Relaxed structures from a DFT study of the coincidence interface of Cu(111) with Ta-terminated trigonal Ta2N(0001)

They can include metastable forms and reference structures, such as a clean host or a free molecule. Learned potentials proposed many of the starting structures, and made any amorphous part.

A slab (Cu49N18Ta36), relaxed in r2SCAN with the first 18 atoms held:
103
Lattice="8.849 2.1896 0 -6.3207 6.5687 0 0 0 28.6951" pbc="T T F"
N -0.423 1.699 21.482
N 2.527 2.428 21.482
N 5.477 3.158 21.482
N -2.53 3.888 21.482
N 0.42 4.618 21.482
N 3.37 5.348 21.482
N -4.637 6.078 21.482
N -1.687 6.808 21.482
N 1.263 7.537 21.482
Ta 1.263 1.212 22.697
Ta 4.212 1.942 22.697
Ta 7.162 2.672 22.697
Ta -0.844 3.402 22.697
Ta 2.106 4.131 22.697
Ta 5.055 4.861 22.697
Ta -2.951 5.591 22.697
Ta -0.001 6.321 22.697
Ta 2.948 7.051 22.697
Cu -1.688 1.943 7.022
Cu 0.841 1.944 7.023
Cu 3.368 1.94 7.02
Cu 5.897 1.94 7.022
Cu -2.955 4.133 7.015
Cu -0.424 4.134 7.02
Cu 2.106 4.131 7.011
Cu 4.632 4.13 7.023
Cu -4.212 6.324 7.015
Cu -1.686 6.317 7.015
Cu 0.843 6.32 7.023
Cu 3.373 6.321 7.02
Cu 2.107 8.511 7.022
Cu 4.631 1.188 9.05
Cu -1.706 3.416 9.05
Cu 3.392 7.79 9.05
Cu -0.425 1.218 9.057
Cu 2.095 1.216 9.076
Cu 0.839 3.42 9.053
Cu 3.355 3.39 9.053
Cu 5.894 3.396 9.057
Cu -2.951 5.591 9.063
Cu -0.415 5.598 9.076
Cu 2.123 5.584 9.053
Cu 4.636 5.58 9.076
Cu 0.848 7.78 9.057
Cu 4.596 2.637 11.06
Cu -0.434 2.722 11.06
Cu 2.042 2.669 11.142
Cu 7.162 2.672 11.131
Cu -4.189 4.826 11.13
Cu 3.404 4.808 11.142
Cu -1.67 4.901 11.13
Cu 0.87 4.918 11.142
Cu -2.994 7.046 11.13
Cu 2.154 7.036 11.06
Cu 0.795 0.486 11.15
Cu 5.918 4.819 11.15
Cu -0.396 7.089 11.15
Cu -0.526 1.493 13.145
Cu 3.362 2.028 13.133
Cu 5.706 3.172 13.145
Cu -0.344 4.096 13.133
Cu 3.299 6.271 13.133
Cu 1.137 7.729 13.145
Cu -2.83 4.015 13.183
Cu 2.106 4.131 13.154
Cu -4.376 6.274 13.183
Cu -1.647 6.484 13.183
Ta 5.873 1.452 15.213
Ta -2.098 2.209 15.213
Ta 0.859 2.868 15.184
Ta 3.823 3.683 15.184
Ta 1.635 5.843 15.184
Ta 2.542 8.733 15.213
Ta -4.223 4.4 15.332
Ta -1.283 5.085 15.332
Ta -3.347 7.289 15.332
N -0.425 1.682 16.538
N 2.55 2.461 16.53
N 5.492 3.164 16.538
N 0.436 4.582 16.53
N 3.33 5.352 16.53
N 1.25 7.548 16.538
N -2.527 3.862 16.593
N -4.66 6.089 16.593
N -1.666 6.822 16.593
Ta 1.26 1.216 17.839
Ta 4.216 1.951 17.845
Ta 7.162 2.672 17.836
Ta -0.838 3.394 17.845
Ta 2.106 4.131 17.823
Ta 5.053 4.857 17.839
Ta 0.003 6.321 17.839
Ta 2.939 7.049 17.845
Ta -2.951 5.591 17.857
Ta 0.841 2.915 20.207
Ta 3.791 3.645 20.207
Ta 6.739 4.374 20.203
Ta -1.265 5.104 20.205
Ta 1.685 5.834 20.207
Ta 4.633 6.564 20.205
Ta -3.372 7.295 20.205
Ta -0.421 8.023 20.203
Ta 2.527 8.756 20.203

A slab (Cu51N18Ta36), relaxed in r2SCAN with the first 18 atoms held:
105
Lattice="8.849 2.1896 0 -6.3207 6.5687 0 0 0 28.6951" pbc="T T F"
N -0.424 1.699 21.482
N 2.526 2.428 21.482
N 5.476 3.158 21.482
N -2.531 3.888 21.482
N 0.419 4.618 21.482
N 3.369 5.348 21.482
N -4.637 6.078 21.482
N -1.688 6.808 21.482
N 1.262 7.537 21.482
Ta 1.262 1.212 22.697
Ta 4.212 1.942 22.697
Ta 7.161 2.672 22.697
Ta -0.845 3.402 22.697
Ta 2.105 4.131 22.697
Ta 5.054 4.861 22.697
Ta -2.952 5.591 22.697
Ta -0.002 6.321 22.697
Ta 2.947 7.051 22.697
Cu -1.264 2.188 6.924
Cu 1.262 2.194 6.911
Cu 3.785 2.183 6.887
Cu 6.311 2.181 6.911
Cu -2.525 4.372 6.936
Cu -0.003 4.381 6.936
Cu 2.526 4.381 6.887
Cu 5.059 4.372 6.887
Cu -3.794 6.561 6.924
Cu -1.272 6.561 6.936
Cu 1.259 6.565 6.924
Cu 3.798 6.56 6.911
Cu 2.526 8.754 6.918
Cu 2.515 1.459 8.948
Cu 3.79 3.645 8.921
Cu 6.321 3.634 8.948
Cu 2.534 5.842 8.948
Cu 0.008 1.469 8.95
Cu 5.012 1.455 8.956
Cu -1.254 3.646 8.992
Cu 1.283 3.682 8.956
Cu -5.052 5.818 8.95
Cu -2.536 5.823 8.992
Cu -0.009 5.844 8.992
Cu 5.076 5.798 8.956
Cu 1.245 8.026 8.95
Cu 1.249 0.671 10.992
Cu 2.561 2.905 10.997
Cu 7.636 2.931 10.992
Cu 0.112 2.962 11.009
Cu 5.046 2.95 10.997
Cu -3.811 4.982 11.009
Cu 3.764 5.08 10.997
Cu 2.486 7.333 10.992
Cu -0.1 7.37 11.009
Cu -2.454 2.857 11.066
Cu -1.266 5.105 11.06
Cu 1.274 5.2 11.066
Cu -2.619 7.257 11.066
Cu 1.58 1.881 13.065
Cu -0.805 2.185 13.079
Cu 3.974 2.194 13.113
Cu 6.423 2.612 13.065
Cu -2.444 4.235 13.137
Cu 2.442 4.212 13.113
Cu 0.075 4.52 13.137
Cu 4.955 4.529 13.113
Cu -4.026 6.165 13.079
Cu 3.368 6.441 13.065
Cu -1.431 6.559 13.137
Cu 1.031 6.964 13.079
Ta 2.526 8.754 15.019
Ta 2.967 0.74 15.257
Ta 0.808 2.936 15.263
Ta 3.79 3.645 15.321
Ta -4.182 4.392 15.263
Ta 6.717 4.385 15.257
Ta -1.266 5.105 15.322
Ta 1.686 5.81 15.257
Ta -0.426 7.986 15.263
N -0.421 1.654 16.505
N -4.677 6.098 16.505
N 1.3 7.562 16.505
N 2.504 2.421 16.556
N 5.493 3.143 16.556
N -2.529 3.883 16.591
N 0.423 4.622 16.591
N 3.374 5.37 16.556
N -1.693 6.809 16.591
Ta 1.254 1.207 17.823
Ta 4.212 1.943 17.845
Ta 7.169 2.667 17.823
Ta -0.846 3.395 17.845
Ta 2.105 4.131 17.845
Ta 5.054 4.861 17.845
Ta -2.957 5.596 17.845
Ta 0.004 6.323 17.845
Ta 2.947 7.06 17.823
Ta 0.841 2.915 20.204
Ta 3.79 3.645 20.209
Ta 6.741 4.374 20.205
Ta -1.266 5.105 20.202
Ta 1.683 5.836 20.205
Ta 4.633 6.564 20.204
Ta -3.374 7.294 20.205
Ta -0.424 8.024 20.204
Ta 2.526 8.754 20.207

A slab (Cu52N18Ta36), relaxed in r2SCAN with the first 18 atoms held:
106
Lattice="8.849 2.1896 0 -6.3207 6.5687 0 0 0 28.6951" pbc="T T F"
N 1.263 1.219 21.482
N 4.212 1.949 21.482
N 7.162 2.678 21.482
N -0.844 3.408 21.482
N 2.105 4.138 21.482
N 5.055 4.868 21.482
N -2.951 5.598 21.482
N -0.002 6.328 21.482
N 2.948 7.058 21.482
Ta -0.423 1.705 22.697
Ta 2.527 2.435 22.697
Ta 5.476 3.165 22.697
Ta -2.53 3.895 22.697
Ta 0.42 4.625 22.697
Ta 3.369 5.355 22.697
Ta -4.637 6.084 22.697
Ta -1.687 6.814 22.697
Ta 1.263 7.544 22.697
Cu -0.009 0.485 6.765
Cu -1.274 2.687 6.774
Cu 1.263 2.687 6.765
Cu 3.803 2.681 6.774
Cu 6.318 2.677 6.798
Cu -2.528 4.868 6.798
Cu -0.006 4.874 6.835
Cu 2.526 4.87 6.798
Cu 5.055 4.868 6.759
Cu 3.787 7.046 6.774
Cu -3.787 7.053 6.765
Cu -1.259 7.058 6.835
Cu 1.259 7.051 6.835
Cu -0.015 1.957 8.78
Cu 2.541 1.956 8.78
Cu 7.567 1.951 8.847
Cu -3.791 4.117 8.822
Cu 6.299 4.146 8.822
Cu 1.273 4.152 8.847
Cu 3.807 4.152 8.822
Cu -5.059 6.312 8.78
Cu -2.523 6.312 8.847
Cu 5.049 1.955 8.87
Cu -1.268 4.13 8.87
Cu -0.002 6.328 8.918
Cu 2.535 6.33 8.87
Cu 1.263 1.219 10.748
Cu 2.597 3.414 10.841
Cu 7.543 3.466 10.841
Cu -3.824 5.534 10.841
Cu 3.767 1.16 10.893
Cu -2.533 3.396 10.948
Cu 0.061 3.417 10.893
Cu 5.046 3.417 10.948
Cu 3.803 5.601 10.948
Cu 2.487 7.837 10.893
Cu -1.255 5.542 10.974
Cu 1.305 5.635 10.974
Cu -0.056 7.806 10.974
Cu -0.047 0.722 12.823
Cu 1.487 2.601 12.823
Cu -3.973 6.902 12.823
Cu 3.92 2.453 13.013
Cu 6.381 2.83 13.04
Cu -1.135 2.903 13.013
Cu 2.627 4.739 13.04
Cu -2.692 4.846 13.04
Cu 3.531 7.058 13.013
Cu 0.192 4.894 13.074
Cu 5.055 4.868 13.102
Cu -1.34 6.877 13.074
Cu 1.143 7.212 13.074
Ta 2.983 0.756 15.217
Ta 0.803 2.94 15.217
Ta 2.53 8.718 15.217
Ta 5.885 1.474 15.269
Ta 3.793 3.68 15.265
Ta -4.191 4.365 15.265
Ta 6.715 4.368 15.265
Ta -1.27 5.094 15.269
Ta 1.701 5.846 15.269
N 1.263 1.219 16.514
N -0.002 6.328 16.543
N 4.204 1.958 16.563
N 7.182 2.675 16.552
N -0.848 3.396 16.563
N 2.092 4.122 16.552
N 5.055 4.868 16.589
N -2.959 5.617 16.552
N 2.96 7.06 16.563
Ta -0.417 1.7 17.83
Ta 2.519 2.433 17.83
Ta 5.477 3.16 17.846
Ta -2.526 3.898 17.846
Ta 0.418 4.625 17.836
Ta 3.365 5.357 17.846
Ta -4.635 6.092 17.83
Ta -1.686 6.815 17.836
Ta 1.263 7.543 17.836
Ta -0.002 0.002 20.204
Ta 2.948 0.732 20.204
Ta 5.899 1.462 20.205
Ta -2.108 2.193 20.204
Ta 0.841 2.922 20.204
Ta 3.791 3.65 20.204
Ta -4.217 4.382 20.204
Ta -1.266 5.112 20.205
Ta 1.684 5.84 20.205

A slab (Cu52N18Ta36), relaxed in r2SCAN with the first 18 atoms held:
106
Lattice="8.849 2.1896 0 -6.3207 6.5687 0 0 0 28.6951" pbc="T T F"
N -0.448 1.693 21.482
N 2.502 2.423 21.482
N 5.452 3.153 21.482
N -2.555 3.883 21.482
N 0.395 4.613 21.482
N 3.345 5.342 21.482
N -4.662 6.072 21.482
N -1.712 6.802 21.482
N 1.238 7.532 21.482
Ta 1.238 1.207 22.697
Ta 4.187 1.936 22.697
Ta 7.137 2.666 22.697
Ta -0.869 3.396 22.697
Ta 2.081 4.126 22.697
Ta 5.03 4.856 22.697
Ta -2.976 5.586 22.697
Ta -0.026 6.316 22.697
Ta 2.923 7.045 22.697
Cu -0.034 0.473 6.769
Cu -1.298 2.676 6.775
Cu 1.239 2.675 6.769
Cu 3.778 2.668 6.775
Cu 6.293 2.664 6.799
Cu -2.552 4.856 6.799
Cu -0.03 4.862 6.838
Cu 2.501 4.858 6.799
Cu 5.03 4.856 6.756
Cu -3.812 7.04 6.769
Cu -1.283 7.045 6.838
Cu 1.234 7.039 6.838
Cu 3.761 7.034 6.775
Cu -0.039 1.945 8.783
Cu 2.516 1.943 8.783
Cu 7.54 1.939 8.849
Cu -3.816 4.105 8.819
Cu 1.249 4.141 8.849
Cu 3.783 4.138 8.819
Cu 6.275 4.134 8.819
Cu -5.084 6.3 8.783
Cu -2.548 6.298 8.849
Cu 5.025 1.941 8.872
Cu -1.292 4.12 8.872
Cu -0.026 6.316 8.925
Cu 2.508 6.318 8.872
Cu 1.238 1.207 10.754
Cu 2.572 3.405 10.841
Cu 7.516 3.452 10.841
Cu -3.846 5.521 10.841
Cu 3.742 1.145 10.893
Cu -2.557 3.384 10.94
Cu 0.039 3.406 10.893
Cu 5.02 3.404 10.94
Cu 3.778 5.59 10.94
Cu 2.461 7.827 10.893
Cu -1.278 5.53 10.985
Cu 1.28 5.624 10.985
Cu -0.081 7.792 10.985
Cu -0.078 0.709 12.825
Cu 1.465 2.595 12.825
Cu -3.995 6.884 12.825
Cu 3.876 2.454 13.001
Cu 6.331 2.817 13.044
Cu -1.161 2.867 13.001
Cu 2.614 4.749 13.044
Cu -2.704 4.812 13.044
Cu 3.527 7.057 13.001
Cu 0.173 4.868 13.086
Cu 5.03 4.856 13.091
Cu -1.38 6.867 13.086
Cu 1.128 7.212 13.086
Ta 2.974 0.747 15.214
Ta 0.768 2.94 15.214
Ta 2.5 8.691 15.214
Ta 3.765 3.653 15.276
Ta 6.705 4.361 15.276
Ta -1.287 5.111 15.264
Ta 1.647 5.827 15.264
Ta 4.621 6.554 15.276
Ta -0.44 8.009 15.264
N -0.436 1.674 16.529
N 2.48 2.422 16.529
N -4.651 6.092 16.529
N 5.448 3.145 16.563
N -2.546 3.883 16.563
N 0.397 4.61 16.572
N 3.34 5.349 16.563
N -1.715 6.802 16.572
N 1.24 7.535 16.572
Ta 1.238 1.207 17.821
Ta 4.184 1.941 17.837
Ta 7.143 2.669 17.838
Ta -0.871 3.391 17.837
Ta 2.08 4.12 17.838
Ta 5.03 4.856 17.842
Ta -2.981 5.589 17.838
Ta -0.026 6.316 17.849
Ta 2.929 7.047 17.837
Ta 0.817 2.91 20.205
Ta 3.766 3.64 20.205
Ta 6.716 4.369 20.205
Ta -1.29 5.098 20.204
Ta 1.659 5.83 20.204
Ta 4.609 6.559 20.205
Ta -3.398 7.288 20.205
Ta -0.449 8.018 20.204
Ta 2.501 8.749 20.205

A slab (Cu52N18Ta36), relaxed in r2SCAN with the first 18 atoms held:
106
Lattice="8.849 2.1896 0 -6.3207 6.5687 0 0 0 28.6951" pbc="T T F"
N -0.427 1.7 21.482
N 2.523 2.429 21.482
N 5.473 3.159 21.482
N -2.534 3.889 21.482
N 0.416 4.619 21.482
N 3.366 5.349 21.482
N -4.641 6.079 21.482
N -1.691 6.809 21.482
N 1.259 7.538 21.482
Ta 1.259 1.213 22.697
Ta 4.208 1.943 22.697
Ta 7.158 2.673 22.697
Ta -0.848 3.403 22.697
Ta 2.102 4.132 22.697
Ta 5.051 4.862 22.697
Ta -2.955 5.592 22.697
Ta -0.005 6.322 22.697
Ta 2.944 7.052 22.697
Cu 0.407 0.729 6.791
Cu -0.853 2.922 6.789
Cu 1.675 2.927 6.809
Cu 4.215 2.923 6.791
Cu 6.744 2.917 6.789
Cu -4.648 5.096 6.809
Cu -2.11 5.096 6.791
Cu 5.47 5.098 6.789
Cu -3.376 7.295 6.775
Cu -0.836 7.294 6.809
Cu 0.419 5.108 6.862
Cu 2.941 5.107 6.862
Cu 1.681 7.292 6.862
Cu 0.397 2.194 8.825
Cu 2.956 2.204 8.802
Cu 5.489 2.198 8.825
Cu -3.374 4.355 8.825
Cu 6.737 4.376 8.841
Cu -2.102 6.546 8.802
Cu -4.662 6.566 8.802
Cu 7.978 2.194 8.874
Cu -0.844 4.352 8.874
Cu 1.685 4.376 8.92
Cu 4.227 4.391 8.874
Cu 0.414 6.561 8.92
Cu 2.942 6.569 8.92
Cu 4.249 1.431 10.791
Cu 1.682 1.504 10.791
Cu -3.418 5.813 10.791
Cu -0.86 1.492 10.928
Cu -2.137 3.618 10.928
Cu 5.509 3.638 10.928
Cu 3.043 3.675 10.931
Cu -0.872 5.735 10.931
Cu 2.87 8.096 10.931
Cu 0.461 3.612 10.99
Cu 1.68 5.835 11.01
Cu 4.216 5.891 10.99
Cu 0.364 8.003 10.99
Cu -3.376 7.295 12.661
Cu 0.514 1.111 12.996
Cu 4.493 2.639 12.996
Cu 2.06 2.992 13.028
Cu -2.494 4.998 12.996
Cu -4.896 5.396 13.028
Cu -0.972 6.928 13.028
Cu 6.899 2.922 13.071
Cu -0.934 3.053 13.071
Cu 0.489 4.97 13.099
Cu 5.397 4.962 13.071
Cu 3.026 5.237 13.099
Cu 1.526 7.3 13.099
Ta 3.754 3.669 15.247
Ta -1.233 5.122 15.247
Ta -3.376 7.295 15.152
Ta 2.519 8.715 15.247
Ta 5.922 1.476 15.255
Ta 0.806 2.93 15.255
Ta 6.737 4.376 15.294
Ta 1.68 5.835 15.292
Ta 4.633 6.531 15.255
N -0.417 1.683 16.55
N 2.52 2.411 16.53
N 5.453 3.16 16.55
N -2.524 3.906 16.55
N -4.623 6.085 16.53
N -1.705 6.82 16.53
N 0.417 4.618 16.581
N 3.366 5.351 16.581
N 1.257 7.538 16.581
Ta 1.262 1.209 17.827
Ta 4.204 1.942 17.827
Ta 7.158 2.675 17.841
Ta -0.85 3.402 17.841
Ta 2.101 4.126 17.844
Ta 5.053 4.861 17.841
Ta -2.954 5.597 17.827
Ta -0.01 6.326 17.844
Ta 2.95 7.054 17.844
Ta 0.839 2.915 20.204
Ta 3.787 3.646 20.204
Ta 6.737 4.376 20.207
Ta -1.269 5.105 20.204
Ta 1.68 5.835 20.204
Ta 4.63 6.567 20.204
Ta -3.376 7.295 20.204
Ta -0.428 8.024 20.204
Ta 2.523 8.755 20.204

A slab (Cu53N18Ta36), relaxed in r2SCAN with the first 18 atoms held:
107
Lattice="8.849 2.1896 0 -6.3207 6.5687 0 0 0 28.6951" pbc="T T F"
N -0.451 1.69 21.482
N 2.499 2.42 21.482
N 5.449 3.15 21.482
N -2.558 3.88 21.482
N 0.392 4.61 21.482
N 3.342 5.339 21.482
N -4.664 6.069 21.482
N -1.715 6.799 21.482
N 1.235 7.529 21.482
Ta 1.235 1.204 22.697
Ta 4.185 1.933 22.697
Ta 7.134 2.663 22.697
Ta -0.872 3.393 22.697
Ta 2.078 4.123 22.697
Ta 5.027 4.853 22.697
Ta -2.979 5.583 22.697
Ta -0.029 6.313 22.697
Ta 2.92 7.042 22.697
Cu 2.92 7.042 6.733
Cu 1.663 0.476 6.784
Cu -2.148 2.664 6.781
Cu 0.398 2.653 6.781
Cu 2.932 2.652 6.848
Cu 5.433 2.659 6.848
Cu 7.961 2.663 6.767
Cu 1.665 4.839 6.767
Cu 4.183 4.846 6.784
Cu -3.393 4.867 6.767
Cu -0.865 4.863 6.781
Cu 0.387 7.047 6.784
Cu -2.132 7.058 6.848
Cu -0.881 1.936 8.801
Cu -2.129 4.129 8.801
Cu 0.394 4.114 8.801
Cu -5.935 6.31 8.778
Cu 1.662 6.308 8.778
Cu 4.185 6.32 8.778
Cu 1.67 1.91 8.861
Cu 6.704 1.936 8.851
Cu 2.923 4.114 8.851
Cu 5.422 4.123 8.861
Cu -3.394 6.319 8.851
Cu -0.859 6.336 8.861
Cu 4.185 1.933 8.986
Cu 0.352 1.2 10.845
Cu 0.415 5.549 10.845
Cu -4.703 5.589 10.824
Cu 2.946 5.613 10.824
Cu 5.466 5.62 10.845
Cu 1.67 7.735 10.824
Cu -0.872 3.393 10.893
Cu 1.62 3.384 10.868
Cu 6.723 3.429 10.868
Cu -2.11 5.556 10.868
Cu 2.911 1.14 11.066
Cu 4.134 3.433 11.066
Cu -0.812 7.796 11.066
Cu 1.171 0.471 12.992
Cu 7.578 2.181 12.957
Cu 2.273 4.749 12.957
Cu 4.424 5.274 12.992
Cu -3.619 5.439 12.957
Cu 0.637 6.624 12.992
Cu 4.185 1.933 13.067
Cu -0.491 2.11 13.1
Cu 2.001 2.534 13.086
Cu 5.797 3.524 13.086
Cu -2.174 3.704 13.1
Cu 0.048 4.365 13.1
Cu -1.564 6.31 13.086
Cu 2.92 7.042 13.117
Ta 5.857 1.457 15.181
Ta 3.761 3.62 15.181
Ta -3.385 7.292 15.181
Ta 8.814 2.196 15.272
Ta 0.809 2.918 15.293
Ta 6.725 4.365 15.293
Ta -1.301 5.086 15.293
Ta 1.643 5.811 15.272
Ta 4.626 6.552 15.272
N 2.513 2.412 16.534
N 5.435 3.142 16.534
N 3.346 5.331 16.544
N -4.659 6.077 16.544
N -1.715 6.815 16.534
N 1.226 7.53 16.544
N -0.445 1.687 16.584
N -2.563 3.876 16.584
N 0.392 4.616 16.584
Ta 1.241 1.2 17.839
Ta 4.185 1.933 17.824
Ta 7.132 2.655 17.839
Ta 2.086 4.125 17.839
Ta 5.021 4.85 17.839
Ta -2.985 5.588 17.839
Ta -0.029 6.32 17.839
Ta 2.92 7.042 17.838
Ta -0.872 3.393 17.853
Ta 0.815 2.906 20.206
Ta 3.763 3.636 20.206
Ta 6.712 4.365 20.206
Ta -1.294 5.097 20.206
Ta 1.657 5.826 20.203
Ta 4.605 6.556 20.203
Ta -3.4 7.286 20.206
Ta -0.451 8.016 20.206
Ta 2.499 8.745 20.203

A slab (Cu49N18Ta36), relaxed in r2SCAN with the first 18 atoms held:
103
Lattice="8.849 2.1896 0 -6.3207 6.5687 0 0 0 28.6951" pbc="T T F"
N -0.423 1.699 21.482
N 2.527 2.428 21.482
N 5.477 3.158 21.482
N -2.53 3.888 21.482
N 0.42 4.618 21.482
N 3.37 5.348 21.482
N -4.637 6.078 21.482
N -1.687 6.808 21.482
N 1.263 7.537 21.482
Ta 1.263 1.212 22.697
Ta 4.212 1.942 22.697
Ta 7.162 2.672 22.697
Ta -0.844 3.402 22.697
Ta 2.106 4.131 22.697
Ta 5.055 4.861 22.697
Ta -2.951 5.591 22.697
Ta -0.001 6.321 22.697
Ta 2.948 7.051 22.697
Cu -1.275 1.544 7.019
Cu 1.257 1.542 7.044
Cu 3.785 1.53 7.046
Cu -2.54 3.734 7.028
Cu -0.005 3.734 7.027
Cu 2.526 3.724 7.03
Cu 5.045 3.725 7.016
Cu -3.808 5.92 7.027
Cu -1.277 5.918 7.048
Cu 1.252 5.911 7.034
Cu 3.775 5.917 7.026
Cu -0.018 8.099 7.031
Cu 2.509 8.111 7.017
Cu 6.307 2.999 9.043
Cu -0.011 0.826 9.067
Cu 2.507 0.803 9.096
Cu -1.265 3.021 9.061
Cu 1.265 3.022 9.084
Cu 3.8 2.976 9.074
Cu -2.557 5.194 9.074
Cu -0.011 5.205 9.09
Cu 2.522 5.177 9.071
Cu 5.045 5.184 9.063
Cu -1.266 7.35 9.115
Cu 1.23 7.366 9.059
Cu 3.765 7.386 9.054
Cu 7.565 2.25 11.046
Cu 5.123 2.2 11.122
Cu 0.03 2.327 11.13
Cu 2.531 2.264 11.126
Cu -3.845 4.438 11.114
Cu 3.793 4.409 11.135
Cu -1.305 4.537 11.106
Cu 6.36 4.459 11.093
Cu 1.21 4.564 11.149
Cu 2.48 6.644 11.057
Cu -5.134 6.626 11.176
Cu -2.565 6.653 11.156
Cu -0.747 6.324 12.906
Cu -1.092 1.352 13.114
Cu 5.239 3.678 13.14
Cu -0.123 3.854 13.142
Cu 3.555 5.88 13.126
Cu 1.485 7.533 13.104
Cu 1.348 1.478 13.192
Cu 3.903 1.63 13.161
Cu 2.361 3.743 13.153
Cu -2.582 3.751 13.165
Cu -3.793 5.882 13.182
Ta 5.931 1.487 15.099
Ta 1.652 5.815 15.124
Ta -1.28 5.114 15.216
Ta -6.293 6.541 15.19
Ta -2.117 2.199 15.309
Ta 0.832 2.908 15.331
Ta 3.801 3.667 15.293
Ta -4.189 4.368 15.33
Ta -3.383 7.294 15.352
N 0.411 4.652 16.538
N -1.635 6.836 16.519
N 1.258 7.526 16.495
N -0.427 1.657 16.557
N 2.538 2.446 16.576
N 5.494 3.127 16.552
N -2.507 3.903 16.597
N 3.323 5.363 16.552
N -4.664 6.065 16.582
Ta 1.259 1.211 17.846
Ta 4.221 1.943 17.836
Ta 7.162 2.666 17.832
Ta -0.842 3.406 17.843
Ta 2.106 4.138 17.841
Ta 5.055 4.859 17.844
Ta -2.946 5.594 17.843
Ta -0.001 6.326 17.816
Ta 2.941 7.05 17.836
Ta 0.84 2.916 20.208
Ta 3.792 3.646 20.206
Ta 6.739 4.375 20.201
Ta -1.265 5.104 20.203
Ta 1.684 5.835 20.208
Ta 4.635 6.565 20.201
Ta -3.371 7.294 20.206
Ta -0.423 8.023 20.207
Ta 2.526 8.754 20.21

A slab (Cu49N18Ta36), relaxed in r2SCAN with the first 18 atoms held:
103
Lattice="8.849 2.1896 0 -6.3207 6.5687 0 0 0 28.6951" pbc="T T F"
N -0.423 1.699 21.482
N 2.527 2.428 21.482
N 5.477 3.158 21.482
N -2.53 3.888 21.482
N 0.42 4.618 21.482
N 3.37 5.348 21.482
N -4.637 6.078 21.482
N -1.687 6.808 21.482
N 1.263 7.537 21.482
Ta 1.263 1.212 22.697
Ta 4.212 1.942 22.697
Ta 7.162 2.672 22.697
Ta -0.844 3.402 22.697
Ta 2.106 4.131 22.697
Ta 5.055 4.861 22.697
Ta -2.951 5.591 22.697
Ta -0.001 6.321 22.697
Ta 2.948 7.051 22.697
Cu -1.706 2.382 6.99
Cu 0.854 2.387 7.01
Cu 3.332 2.377 7.038
Cu 5.87 2.382 7.002
Cu 8.425 2.39 6.982
Cu -2.963 4.582 7.001
Cu -0.426 4.577 7.001
Cu 2.1 4.573 6.998
Cu 4.614 4.578 7.005
Cu -4.224 6.795 7.041
Cu -1.707 6.77 7.015
Cu 0.832 6.765 6.978
Cu 3.362 6.775 6.996
Cu -0.403 1.66 8.976
Cu 4.577 1.661 9.046
Cu -1.693 3.847 9.02
Cu 0.849 3.848 9.024
Cu 3.333 3.827 9.042
Cu 5.866 3.838 9.031
Cu -5.463 6.043 9.023
Cu -2.963 6.045 9.048
Cu 2.104 6.045 9.027
Cu 4.633 6.032 9.04
Cu -0.428 6.056 9.035
Cu 0.838 8.227 9.006
Cu 0.85 0.948 10.988
Cu -0.402 3.111 11.019
Cu 7.193 3.149 11.014
Cu 3.328 0.901 11.077
Cu -2.906 3.102 11.105
Cu 2.069 3.089 11.084
Cu 4.582 3.135 11.109
Cu -4.203 5.275 11.106
Cu -1.637 5.317 11.084
Cu 3.365 5.309 11.079
Cu 0.873 5.351 11.101
Cu -0.45 7.567 11.075
Cu 2.107 7.557 11.083
Cu -0.402 1.687 13.07
Cu 3.29 2.287 13.136
Cu 6.033 2.698 13.094
Cu -0.248 4.369 13.101
Cu 2.187 4.476 13.141
Cu -2.797 4.581 13.141
Cu 4.689 4.735 13.145
Cu -4.508 6.748 13.093
Cu 3.218 6.768 13.138
Cu 0.773 6.927 13.127
Cu -1.687 6.787 13.172
Ta -2.095 2.213 15.127
Ta 0.863 2.883 15.137
Ta 2.491 8.738 15.13
Ta 3.799 3.629 15.305
Ta -4.216 4.385 15.303
Ta -1.28 5.117 15.314
Ta 1.668 5.82 15.301
Ta -3.353 7.289 15.311
Ta -0.436 7.998 15.305
N -0.425 1.692 16.491
N 5.518 3.182 16.538
N 0.421 4.562 16.544
N -4.686 6.096 16.542
N 2.496 2.42 16.559
N -2.516 3.857 16.557
N 3.368 5.344 16.563
N -1.689 6.804 16.618
N 1.272 7.556 16.555
Ta 1.252 1.209 17.829
Ta 4.21 1.941 17.847
Ta 7.165 2.673 17.827
Ta -0.844 3.389 17.83
Ta 2.1 4.123 17.839
Ta 5.059 4.855 17.838
Ta -2.957 5.584 17.846
Ta 0 6.315 17.847
Ta 2.944 7.052 17.839
Ta 0.84 2.915 20.208
Ta 3.791 3.643 20.207
Ta 6.741 4.373 20.208
Ta -1.267 5.104 20.202
Ta 1.683 5.834 20.208
Ta 4.634 6.564 20.207
Ta -3.372 7.294 20.202
Ta -0.422 8.022 20.202
Ta 2.527 8.754 20.208
